Relaxed point defects in CaHfN2 (Fd-3m)

Each is one defect in a periodic cell, named by the atoms that it adds and removes. Nearby atoms may have rearranged, and its site needn't be the most stable one. Unless it was free, the lattice is the bulk crystal's, which may come from another functional.

One N vacancy (Ca24Hf24N47), relaxed in r2SCAN:
95
Lattice="9.3939 -4.6969 4.6969 -4.6969 4.6969 9.3939 -18.7878 4.6969 23.4847" pbc="T T T"
N -0.104 -0.106 2.46
Hf 0.001 0.004 4.695
N 4.809 -2.458 4.808
N 0.107 0.11 6.939
Hf 4.702 -2.348 7.045
Ca -2.34 0.01 7.042
Hf 2.348 -0.023 7.061
N -2.237 2.458 7.155
N 4.585 -2.237 9.283
N 2.456 -0.112 9.281
Hf 2.348 -2.332 9.373
Ca 7.041 -2.348 9.396
Ca -0.006 0 9.395
Hf -2.363 2.34 9.398
N -2.466 0.11 9.503
N -4.591 2.238 9.502
N 2.247 -2.468 11.637
N -2.46 2.24 11.63
Ca 4.709 -2.336 11.74
Hf -2.367 0.007 11.735
Ca 2.35 0.004 11.745
Hf -4.698 2.343 11.73
Ca 0.002 2.343 11.741
N -0.109 -0.114 11.852
N -6.936 2.457 11.854
N -2.24 -0.108 13.98
N -4.813 2.457 13.98
N -6.933 4.584 13.977
Ca 2.345 -2.334 14.104
Hf -0.005 0.005 14.092
Ca -2.351 2.344 14.093
Hf -7.021 2.352 14.062
Ca -9.4 4.691 14.096
N 2.238 0.111 14.202
N -9.282 2.235 14.209
N 0.112 0.113 16.329
N -7.169 2.247 16.335
Ca 0.002 -2.347 16.436
Ca -2.35 0.005 16.435
Hf 2.344 0.006 16.439
Hf -9.268 2.328 16.42
Ca -4.7 2.348 16.439
N -4.813 -0.108 16.548
N -9.532 4.561 16.542
N -2.241 2.461 16.552
N -9.533 2.45 18.65
N -11.643 4.56 18.65
Hf -4.694 0.001 18.793
Ca -7.037 2.344 18.798
Ca -14.088 4.691 18.782
Hf -9.419 4.671 18.761
N -2.462 0.117 18.905
N -4.59 2.244 18.898
N -4.577 0.112 21.024
N -11.844 2.244 21.014
N -9.284 4.804 21.023
Ca -7.049 0.001 21.136
Hf -2.368 0.126 21.121
Ca -9.381 2.344 21.147
Hf -4.73 2.376 21.141
Hf -16.434 4.699 21.137
Ca -11.746 4.707 21.146
N -6.932 2.456 21.245
N -14.206 4.585 21.248
N -4.811 2.462 23.372
N -16.329 4.592 23.38
Ca -11.742 2.347 23.486
Hf -7.044 2.351 23.489
Ca -18.784 4.703 23.49
Hf -14.09 4.701 23.49
Ca -9.393 4.695 23.482
N -7.156 0.111 23.598
N -9.28 2.238 23.596
N -11.848 4.804 23.591
N -7.156 2.242 25.728
N -13.979 4.815 25.72
Hf -9.387 2.341 25.831
Ca -16.434 4.656 25.838
Hf -11.716 4.663 25.836
N -11.633 2.461 25.943
Ca -7.039 2.355 28.143
N -9.498 2.46 28.076
N -11.629 4.584 28.069
Hf -11.745 2.348 28.182
Ca -14.097 4.7 28.176
N -16.552 4.813 28.297
N -18.668 6.933 28.294
Hf -16.459 7.028 28.306
N -11.848 2.24 30.421
Ca -9.433 2.354 30.536
N -14.203 4.586 30.643
Hf -18.819 7.049 30.556
N -18.898 7.154 32.764
Hf -14.083 4.697 32.88
N -13.981 4.81 35.117
